Relaxed structures: amorphous SiO2/HfO2 with an oxide layer of 75% Al and 25% Bi

Each slab has the added oxide between SiO2 below and HfO2 above. Learned potentials melted, quenched and relaxed it. DFT then relaxed only its middle, for up to 12 steps.

A slab (Al6Bi2Hf24O108Si24), relaxed in r2SCAN:
164
Lattice="10.5 0 0 0 10.5 0 0 0 29" pbc="T T F"
O 7.371 4.934 5.445
O 4.651 5.591 5.417
O 6.246 7.569 5.632
O 1.428 1.684 5.693
O 9.384 2.866 5.687
O 2.756 3.813 5.653
Si 6.162 5.963 5.934
O 9.777 0.232 5.957
O 4.251 1.66 6.119
Si 3.29 5.213 6.236
O 2.093 6.323 6.248
Si 10.389 1.69 6.261
Si 2.782 2.344 6.341
O 6.855 2.518 6.297
Si 8.045 3.649 6.274
O 6.211 10.37 6.258
O 8.3 8.687 6.405
O 0.492 8.458 6.595
Si 6.706 8.83 6.578
Si 5.757 1.38 6.732
Si 9.676 9.382 6.841
Si 1.117 7.121 7.287
O 6.214 5.723 7.54
O 8.59 4.231 7.713
O 3.717 4.89 7.766
O 10.267 6.33 7.773
O 10.495 1.789 7.893
O 2.528 2.356 7.96
O 6.161 8.542 8.075
O 5.701 1.542 8.345
O 9.468 9.701 8.411
Si 9.78 4.975 8.539
O 0.676 4.146 8.577
Si 5.046 5.304 8.572
O 2.06 7.514 8.558
Si 1.121 2.605 8.734
Si 5.251 8.284 9.401
O 5.487 4.056 9.454
O 4.92 6.661 9.49
O 3.782 9.02 9.608
Si 6 2.53 9.657
Si 2.3 8.386 9.851
Si 9.976 9.485 9.922
O 1.122 9.496 9.964
O 9.22 4.87 10.069
O 1.202 2.092 10.235
O 7.516 2.792 10.289
O 6.121 8.889 10.609
O 9.208 8.335 10.732
O 5.003 1.937 10.807
O 9.543 0.222 10.925
Si 8.546 3.818 11.14
O 2.149 7.366 11.091
Al 0.136 1.497 11.415
O 9.639 2.854 11.986
Al 8.545 9.323 12.079
Si 4.738 2.464 12.318
Bi 6.461 6.203 12.3
O 8.012 4.722 12.357
O 3.883 3.831 12.458
O 4.289 7.6 12.487
O 7.521 0.309 12.635
Si 2.696 7.429 12.61
Bi 5.504 9.346 12.592
O 7.316 8.188 12.81
O 6.252 2.701 12.914
O 0.787 0.885 12.977
O 4.094 1.195 13.134
O 1.958 8.804 13.212
O 2.45 6.031 13.379
O 9.796 9.22 13.389
Si 7.147 1.54 13.606
Si 0.788 9.86 13.585
Si 2.992 4.503 13.712
O 1.605 3.656 13.762
Hf 10.348 2.937 14.234
O 5.974 6.188 14.232
O 8.359 1.946 14.59
Si 4.282 0.78 14.749
O 5.97 1.088 14.789
O 3.992 4.466 14.987
O 8.92 6.994 15.037
O 0.724 10.048 15.221
O 9.958 4.554 15.346
O 4.119 9.772 15.275
O 3.183 1.684 15.457
Al 5.533 5.14 15.509
Hf 9.254 8.893 15.494
O 7.514 9.65 15.631
Si 8.765 5.593 15.763
O 0.534 2.207 15.895
O 7.352 4.774 15.855
Al 1.697 0.901 15.987
Al 7.072 0.967 16.258
O 6.417 2.454 17.065
O 2.528 7.809 17.134
O 8.498 0.555 17.301
O 5.291 5.117 17.345
O 2.316 0.107 17.405
O 5.766 0.096 17.406
O 9.122 5.663 17.385
O 5.708 7.981 17.372
O 9.144 8.366 17.407
Hf 3.897 9.141 17.408
Hf 0.433 4.197 17.541
O 2.283 5.074 17.48
Hf 7.437 3.964 17.933
Hf 7.306 9.214 17.867
O 9.241 3.108 17.953
Al 3.792 4.316 18.042
O 1.27 2.799 18.535
O 3.987 2.648 18.587
Hf 5.624 1.458 18.945
Hf 2.208 6.822 18.855
Hf 9.055 1.383 19.026
Hf 5.611 6.703 18.999
Hf 2.202 1.214 19.067
Hf 9.375 6.97 19.05
O 0.561 7.879 19.232
O 3.938 7.922 19.208
O 0.301 5.326 19.292
O 7.425 7.792 19.284
O 3.99 0.124 19.424
O 7.273 2.584 19.428
O 7.203 5.293 19.412
O 7.405 0.026 19.489
O 0.33 0.409 19.463
O 3.914 5.358 19.479
O 2.137 1.263 21.127
O 5.632 1.262 21.121
O 9.141 1.265 21.119
O 2.138 6.512 21.123
O 5.635 6.513 21.123
O 9.138 6.516 21.12
O 2.136 3.99 21.317
O 5.633 3.991 21.312
O 9.134 3.993 21.313
O 2.138 9.239 21.315
O 5.634 9.241 21.319
O 9.137 9.245 21.315
Hf 0.385 5.11 21.606
Hf 3.884 5.111 21.608
Hf 7.384 5.11 21.606
Hf 0.389 10.361 21.608
Hf 3.885 10.359 21.612
Hf 7.385 10.358 21.606
Hf 2.135 2.526 22.708
Hf 5.633 2.525 22.702
Hf 9.135 2.524 22.701
Hf 2.136 7.775 22.706
Hf 5.635 7.774 22.707
Hf 9.136 7.777 22.703
O 0.386 1.235 23.078
O 3.886 1.236 23.081
O 7.386 1.235 23.072
O 0.383 3.676 23.132
O 3.885 3.677 23.134
O 7.382 3.674 23.128
O 0.386 6.487 23.075
O 3.885 6.485 23.078
O 7.387 6.485 23.075
O 0.386 8.928 23.132
O 3.884 8.926 23.139
O 7.386 8.926 23.132

A slab (Al6Bi2Hf24O108Si24), relaxed in r2SCAN:
164
Lattice="10.5 0 0 0 10.5 0 0 0 29" pbc="T T F"
O 0.847 8.879 5.245
O 0.932 1.259 5.461
O 0.265 6.257 5.572
O 2.784 7.264 5.588
Si 1.23 7.497 6.016
Si 0.783 10.255 6.096
O 1.045 3.868 6.166
O 8.918 4.305 6.234
O 5.348 8.243 6.198
O 4.71 5.647 6.325
Si 4.135 7.156 6.444
Si 10.377 4.962 6.479
Si 1.398 2.364 6.59
O 9.794 10.191 6.693
O 8.168 1.87 6.816
O 2.973 2.084 6.892
O 4.761 0.127 6.982
O 6.418 3.913 7.013
O 2.071 10.156 7.115
Si 7.937 3.423 7.189
O 7.31 9.97 7.197
Si 5.804 9.42 7.266
Si 8.584 0.428 7.44
Si 3.33 0.616 7.521
Si 5.347 4.935 7.641
O 1.03 7.616 7.645
O 0.608 2.029 7.971
O 10.328 5.417 8.041
O 3.703 7.353 8.003
O 4.253 4.157 8.55
O 5.888 6.121 8.663
O 8.192 3.64 8.763
Si 0.256 6.779 8.81
O 5.713 8.797 8.77
O 9.165 0.664 8.962
O 3.46 0.611 9.129
Si 4.938 7.411 9.06
O 9.363 7.588 9.233
Si 0.058 1.389 9.36
O 1.987 3.343 9.858
Si 3.527 3.795 9.959
O 1.203 6.82 10.126
Si 8.34 3.024 10.247
O 0.909 0.399 10.289
O 9.998 2.638 10.367
Si 4.185 1.016 10.523
O 7.553 1.673 10.607
O 4.483 2.608 10.559
O 4.541 7.37 10.599
Si 8.649 7.96 10.664
O 5.526 0.158 10.784
O 7.928 9.422 10.75
O 3.367 5.05 10.989
O 7.579 6.806 11.034
Al 0.851 3.724 11.139
Si 7.085 0.232 11.248
O 7.952 4.114 11.325
O 10.423 5.143 11.412
Si 4.384 6.128 11.637
Si 0.482 6.643 11.607
O 3.132 0.707 11.705
Si 1.678 10.457 11.68
O 5.712 5.239 11.8
O 9.84 7.801 11.761
Si 7.302 5.482 11.928
O 2.006 8.914 11.921
O 1.424 3.084 12.62
O 7.179 0.368 12.852
O 0.849 0.535 12.961
O 1.269 6.622 13.031
O 3.966 6.782 13.03
O 7.68 5.56 13.454
Si 1.009 1.995 13.696
Bi 3.304 8.614 13.699
Bi 6.927 2.116 13.956
O 10.065 2.34 14.35
Si 0.779 6.821 14.565
O 2.138 1.796 14.874
O 9.773 6.474 14.889
O 1.247 8.374 14.926
O 5.222 1.681 15.108
Al 8.164 5.834 15.079
O 5.917 9.493 15.151
O 1.739 5.81 15.473
O 4.098 7.331 15.593
O 7.757 1.325 15.789
Al 5.708 7.944 15.939
O 7.964 4.224 15.954
O 6.881 6.599 16.024
Hf 3.577 2.421 16.093
O 4.404 4.303 16.126
Hf 9.384 2.641 16.192
Al 3.475 5.842 16.226
Hf 0.835 9.83 16.459
Hf 6.122 0.265 16.67
O 0.255 1.195 16.996
O 0.411 3.711 16.957
Al 0.953 5.341 17.077
O 4.375 1.089 17.384
Hf 6.407 4.64 17.367
O 2.408 9.638 17.446
O 5.719 8.859 17.507
O 9.92 9.144 17.494
O 10.141 6.249 17.62
O 2.553 5.666 17.763
O 2.605 2.884 17.895
O 5.182 6.221 17.959
O 8.966 2.654 18.207
O 6.162 2.787 18.372
O 7.459 0.228 18.532
Hf 0.63 2.338 18.725
Al 6.142 7.621 18.651
O 7.555 5.079 18.811
O 7.794 7.735 19.064
Hf 9.038 9.343 19.235
Hf 4.003 2.345 19.262
Hf 9.258 6.007 19.298
Hf 3.191 9.723 19.339
Hf 7.747 1.958 19.448
Hf 3.585 6.263 19.402
O 2.178 1.021 19.504
O 2.471 7.887 19.512
O 9.855 0.805 19.78
O 10.422 4.214 19.775
O 4.419 4.271 19.82
O 4.821 0.597 19.881
O 4.945 7.8 19.887
O 10.134 7.786 19.921
O 3.577 2.497 21.466
O 8.825 2.495 21.462
O 3.572 5.989 21.468
O 8.822 5.989 21.469
O 3.576 9.488 21.469
O 8.824 9.486 21.468
O 0.85 2.491 21.662
O 6.101 2.49 21.658
O 0.848 5.99 21.671
O 6.099 5.989 21.665
O 0.85 9.488 21.665
O 6.1 9.489 21.662
Hf 10.238 0.74 21.949
Hf 4.988 0.74 21.951
Hf 4.984 4.239 21.95
Hf 10.235 4.24 21.955
Hf 4.985 7.737 21.952
Hf 10.235 7.739 21.958
Hf 2.322 2.491 23.05
Hf 7.572 2.491 23.046
Hf 2.321 5.989 23.054
Hf 7.57 5.988 23.053
Hf 2.321 9.488 23.053
Hf 7.57 9.488 23.05
O 3.615 0.742 23.421
O 8.864 0.742 23.416
O 3.613 4.239 23.424
O 8.864 4.239 23.426
O 3.612 7.739 23.423
O 8.862 7.74 23.428
O 1.175 0.741 23.476
O 6.425 0.742 23.476
O 1.172 4.238 23.482
O 6.423 4.238 23.476
O 1.172 7.742 23.485
O 6.422 7.74 23.478
